Relaxed structures from a DFT study of atomic N adsorbed on Mo(110) precovered with 10.7 O per nm²

They can include metastable forms and reference structures, such as a clean host or a free molecule. Learned potentials proposed many of the starting structures, and made any amorphous part.

A slab (Mo64NO12), relaxed in rev-vdW-DF2 with the first 32 atoms held:
77
Lattice="10.9074 0 0 -3.6358 10.2836 0 0 0 20" pbc="T T F"
Mo 0 0 6
Mo 2.727 0 6
Mo 5.454 0 6
Mo 8.181 0 6
Mo -0.909 2.571 6
Mo 1.818 2.571 6
Mo 4.545 2.571 6
Mo 7.272 2.571 6
Mo -1.818 5.142 6
Mo 0.909 5.142 6
Mo 3.636 5.142 6
Mo 6.363 5.142 6
Mo -2.727 7.713 6
Mo 0 7.713 6
Mo 2.727 7.713 6
Mo 5.454 7.713 6
Mo 0.909 1.285 8.226
Mo 3.636 1.285 8.226
Mo 6.363 1.285 8.226
Mo 9.089 1.285 8.226
Mo 0 3.856 8.226
Mo 2.727 3.856 8.226
Mo 5.454 3.856 8.226
Mo 8.181 3.856 8.226
Mo -0.909 6.427 8.226
Mo 1.818 6.427 8.226
Mo 4.545 6.427 8.226
Mo 7.272 6.427 8.226
Mo -1.818 8.998 8.226
Mo 0.909 8.998 8.226
Mo 3.636 8.998 8.226
Mo 6.363 8.998 8.226
Mo -0.845 2.588 10.428
Mo 3.642 5.135 10.444
Mo -0.019 7.7 10.431
Mo 8.144 7.691 10.415
Mo 0.055 0 10.495
Mo 1.898 2.555 10.496
Mo 4.626 2.565 10.469
Mo 7.344 2.577 10.463
Mo -1.79 5.146 10.483
Mo 0.932 5.144 10.482
Mo 6.377 5.143 10.479
Mo 2.693 7.708 10.494
Mo 5.411 7.722 10.478
Mo 4.572 10.25 10.489
Mo -0.858 10.253 10.459
Mo 1.859 10.255 10.475
Mo 9.501 1.323 12.628
Mo -2.051 8.82 12.593
Mo 4.07 1.271 12.698
Mo 6.787 1.311 12.671
Mo 1.421 1.359 12.734
Mo 0.17 3.771 12.711
Mo 2.932 3.825 12.739
Mo 5.606 3.799 12.746
Mo 8.314 3.78 12.715
Mo -1.016 6.349 12.675
Mo 4.457 6.279 12.682
Mo 1.698 6.363 12.68
Mo 7.206 6.353 12.682
Mo 0.595 8.892 12.702
Mo 5.912 8.812 12.768
N -3.576 10.178 12.841
Mo 3.222 8.962 12.86
O 8.181 0.15 13.716
O -0.847 10.165 13.669
O 1.848 10.216 13.72
O 4.237 2.852 13.938
O 6.948 2.881 13.945
O 9.665 2.858 13.895
O 0.329 5.463 13.873
O 3.02 5.485 13.913
O 5.844 5.471 13.903
O 8.535 5.451 13.883
O 4.555 7.9 13.895
O 1.534 2.895 13.951

A slab (Mo64NO12), relaxed in rev-vdW-DF2 with the first 32 atoms held:
77
Lattice="10.9074 0 0 -3.6358 10.2836 0 0 0 20" pbc="T T F"
Mo 0 0 6
Mo 2.727 0 6
Mo 5.454 0 6
Mo 8.181 0 6
Mo -0.909 2.571 6
Mo 1.818 2.571 6
Mo 4.545 2.571 6
Mo 7.272 2.571 6
Mo -1.818 5.142 6
Mo 0.909 5.142 6
Mo 3.636 5.142 6
Mo 6.363 5.142 6
Mo -2.727 7.713 6
Mo 0 7.713 6
Mo 2.727 7.713 6
Mo 5.454 7.713 6
Mo 0.909 1.285 8.226
Mo 3.636 1.285 8.226
Mo 6.363 1.285 8.226
Mo 9.089 1.285 8.226
Mo 0 3.856 8.226
Mo 2.727 3.856 8.226
Mo 5.454 3.856 8.226
Mo 8.181 3.856 8.226
Mo -0.909 6.427 8.226
Mo 1.818 6.427 8.226
Mo 4.545 6.427 8.226
Mo 7.272 6.427 8.226
Mo -1.818 8.998 8.226
Mo 0.909 8.998 8.226
Mo 3.636 8.998 8.226
Mo 6.363 8.998 8.226
Mo 7.333 2.527 10.466
Mo -0.857 2.553 10.463
Mo 1.84 2.582 10.458
Mo 4.586 2.565 10.47
Mo -1.783 5.113 10.48
Mo 3.648 5.133 10.46
Mo 6.382 5.105 10.47
Mo 0.921 5.151 10.478
Mo -2.712 7.695 10.474
Mo 0.008 7.707 10.472
Mo 2.723 7.698 10.478
Mo 5.45 7.688 10.458
Mo 4.58 10.241 10.463
Mo -3.633 10.282 10.464
Mo -0.888 10.275 10.474
Mo 1.856 10.26 10.48
Mo 3.806 1.316 12.65
Mo 7.299 6.257 12.65
Mo -1.863 9.03 12.633
Mo 6.528 1.191 12.666
Mo 9.22 1.194 12.707
Mo 1.214 1.523 12.718
Mo 8.325 3.732 12.666
Mo 0.155 3.918 12.722
Mo 2.907 3.89 12.717
Mo 4.573 6.246 12.717
Mo -0.929 6.432 12.733
Mo 1.865 6.394 12.74
Mo 6.241 8.631 12.718
Mo 3.63 8.832 12.722
Mo 0.898 9.015 12.733
Mo 5.638 3.726 12.751
N -3.505 10.191 12.993
O 7.824 0.249 13.838
O 9.645 2.824 13.838
O -0.614 8.147 13.843
O 5.055 0.377 13.862
O 4.209 2.89 13.899
O 5.95 5.352 13.899
O 8.602 5.392 13.862
O 0.422 5.535 13.919
O 2.195 8.041 13.919
O 1.494 3.001 13.958
O 3.174 5.468 13.966
O 4.94 7.875 13.958

A slab (Mo64NO12), relaxed in rev-vdW-DF2 with the first 32 atoms held:
77
Lattice="10.9074 0 0 -3.6358 10.2836 0 0 0 20" pbc="T T F"
Mo 0 0 6
Mo 2.727 0 6
Mo 5.454 0 6
Mo 8.181 0 6
Mo -0.909 2.571 6
Mo 1.818 2.571 6
Mo 4.545 2.571 6
Mo 7.272 2.571 6
Mo -1.818 5.142 6
Mo 0.909 5.142 6
Mo 3.636 5.142 6
Mo 6.363 5.142 6
Mo -2.727 7.713 6
Mo 0 7.713 6
Mo 2.727 7.713 6
Mo 5.454 7.713 6
Mo 0.909 1.285 8.226
Mo 3.636 1.285 8.226
Mo 6.363 1.285 8.226
Mo 9.089 1.285 8.226
Mo 0 3.856 8.226
Mo 2.727 3.856 8.226
Mo 5.454 3.856 8.226
Mo 8.181 3.856 8.226
Mo -0.909 6.427 8.226
Mo 1.818 6.427 8.226
Mo 4.545 6.427 8.226
Mo 7.272 6.427 8.226
Mo -1.818 8.998 8.226
Mo 0.909 8.998 8.226
Mo 3.636 8.998 8.226
Mo 6.363 8.998 8.226
Mo -1.805 5.133 10.448
Mo 2.673 7.706 10.443
Mo 5.411 7.705 10.422
Mo 1.873 10.269 10.449
Mo -0.832 2.557 10.469
Mo 1.912 2.572 10.474
Mo 4.638 2.578 10.457
Mo 7.352 2.566 10.472
Mo 0.923 5.134 10.48
Mo 3.656 5.151 10.477
Mo 6.387 5.153 10.479
Mo -0.04 7.726 10.487
Mo 8.156 7.717 10.484
Mo -3.589 10.27 10.453
Mo -0.856 10.253 10.515
Mo 4.585 10.262 10.451
Mo 6.004 8.869 12.639
Mo 1.335 1.337 12.707
Mo 4.087 1.271 12.67
Mo 6.802 1.286 12.688
Mo 9.53 1.283 12.7
Mo 0.153 3.785 12.736
Mo 2.908 3.788 12.725
Mo 5.613 3.783 12.729
Mo 8.336 3.797 12.724
Mo -0.996 6.291 12.679
Mo 1.745 6.345 12.668
Mo 4.436 6.35 12.67
Mo 7.155 6.37 12.683
Mo 3.284 8.897 12.677
Mo 0.572 8.885 12.833
Mo -2.178 8.924 12.853
N -3.581 10.186 13.426
O 4.587 10.179 13.642
O 2.752 0.14 13.73
O 1.884 10.177 13.675
O 1.526 2.887 13.943
O 4.235 2.854 13.921
O 6.95 2.853 13.927
O 9.665 2.866 13.93
O 0.387 5.46 13.887
O 3.076 5.463 13.886
O 5.782 5.469 13.877
O 8.474 5.469 13.898
O -0.822 7.899 13.887

A slab (Mo64NO12), relaxed in rev-vdW-DF2 with the first 32 atoms held:
77
Lattice="10.9074 0 0 -3.6358 10.2836 0 0 0 20" pbc="T T F"
Mo 0 0 6
Mo 2.727 0 6
Mo 5.454 0 6
Mo 8.181 0 6
Mo -0.909 2.571 6
Mo 1.818 2.571 6
Mo 4.545 2.571 6
Mo 7.272 2.571 6
Mo -1.818 5.142 6
Mo 0.909 5.142 6
Mo 3.636 5.142 6
Mo 6.363 5.142 6
Mo -2.727 7.713 6
Mo 0 7.713 6
Mo 2.727 7.713 6
Mo 5.454 7.713 6
Mo 0.909 1.285 8.226
Mo 3.636 1.285 8.226
Mo 6.363 1.285 8.226
Mo 9.089 1.285 8.226
Mo 0 3.856 8.226
Mo 2.727 3.856 8.226
Mo 5.454 3.856 8.226
Mo 8.181 3.856 8.226
Mo -0.909 6.427 8.226
Mo 1.818 6.427 8.226
Mo 4.545 6.427 8.226
Mo 7.272 6.427 8.226
Mo -1.818 8.998 8.226
Mo 0.909 8.998 8.226
Mo 3.636 8.998 8.226
Mo 6.363 8.998 8.226
Mo -1.805 5.124 10.426
Mo -2.673 7.686 10.445
Mo 0.016 7.731 10.427
Mo 2.731 0.035 10.457
Mo 7.271 2.516 10.458
Mo -0.896 2.556 10.508
Mo 1.817 2.582 10.476
Mo 4.539 2.57 10.468
Mo 0.906 5.143 10.481
Mo 3.65 5.126 10.478
Mo 6.393 5.095 10.464
Mo 2.748 7.683 10.487
Mo 5.515 7.656 10.504
Mo -3.585 10.246 10.482
Mo 4.581 10.221 10.478
Mo 1.831 10.266 10.463
Mo 9.167 1.048 12.647
Mo -0.848 6.709 12.631
Mo 6.417 1.126 12.72
Mo 3.718 1.326 12.718
Mo 5.48 3.732 12.73
Mo 2.745 3.924 12.727
Mo -0.063 3.959 12.691
Mo 7.412 6.071 12.658
Mo 4.681 6.33 12.744
Mo 1.875 6.51 12.677
Mo 6.595 8.726 12.725
Mo 3.794 8.899 12.737
Mo 1.031 9.061 12.654
Mo -1.607 9.177 12.693
Mo 0.902 1.353 12.755
Mo 8.117 3.457 12.759
N -1.662 4.981 13.3
O -2.607 7.674 13.669
O 10.499 0.209 13.844
O 1.228 3.055 13.838
O 7.781 0.245 13.905
O 4.981 0.317 13.924
O 2.297 0.421 13.927
O 4.034 2.955 13.932
O 5.985 5.36 13.914
O 3.149 5.565 13.893
O 5.14 7.964 13.915
O 2.292 8.097 13.876
O 6.781 2.732 13.966

A slab (Mo64O12), relaxed in rev-vdW-DF2 with the first 32 atoms held:
76
Lattice="10.9074 0 0 -3.6358 10.2836 0 0 0 20" pbc="T T F"
Mo 0 0 6
Mo 2.727 0 6
Mo 5.454 0 6
Mo 8.181 0 6
Mo -0.909 2.571 6
Mo 1.818 2.571 6
Mo 4.545 2.571 6
Mo 7.272 2.571 6
Mo -1.818 5.142 6
Mo 0.909 5.142 6
Mo 3.636 5.142 6
Mo 6.363 5.142 6
Mo -2.727 7.713 6
Mo 0 7.713 6
Mo 2.727 7.713 6
Mo 5.454 7.713 6
Mo 0.909 1.285 8.226
Mo 3.636 1.285 8.226
Mo 6.363 1.285 8.226
Mo 9.089 1.285 8.226
Mo 0 3.856 8.226
Mo 2.727 3.856 8.226
Mo 5.454 3.856 8.226
Mo 8.181 3.856 8.226
Mo -0.909 6.427 8.226
Mo 1.818 6.427 8.226
Mo 4.545 6.427 8.226
Mo 7.272 6.427 8.226
Mo -1.818 8.998 8.226
Mo 0.909 8.998 8.226
Mo 3.636 8.998 8.226
Mo 6.363 8.998 8.226
Mo -3.623 10.274 10.434
Mo -0.868 2.543 10.468
Mo 7.321 2.536 10.466
Mo 1.829 2.554 10.466
Mo 4.566 2.559 10.475
Mo -1.783 5.119 10.485
Mo 0.923 5.136 10.483
Mo 3.657 5.127 10.486
Mo 6.381 5.126 10.475
Mo -2.698 7.702 10.453
Mo 0.027 7.694 10.469
Mo 2.738 7.701 10.483
Mo 5.474 7.708 10.466
Mo -0.889 10.26 10.453
Mo 1.851 10.259 10.485
Mo 4.584 10.255 10.468
Mo 1.041 1.247 12.646
Mo 6.443 8.887 12.646
Mo -1.821 9 12.587
Mo 6.48 1.2 12.656
Mo 9.184 1.218 12.746
Mo 3.755 1.289 12.651
Mo 5.611 3.745 12.745
Mo 0.148 3.849 12.718
Mo 2.836 3.833 12.718
Mo 8.301 3.775 12.656
Mo 4.603 6.332 12.718
Mo 7.308 6.314 12.651
Mo 1.878 6.385 12.741
Mo 3.692 8.861 12.718
Mo -0.906 6.428 12.753
Mo 0.909 8.995 12.753
O 7.793 0.287 13.858
O 5.029 0.377 13.861
O 1.436 2.797 13.873
O 9.599 2.841 13.858
O 4.186 2.873 13.879
O 3.205 5.446 13.925
O 5.959 5.379 13.879
O 8.593 5.416 13.862
O 0.437 5.489 13.911
O 2.242 8.042 13.911
O 5.113 7.997 13.873
O -0.587 8.127 13.88
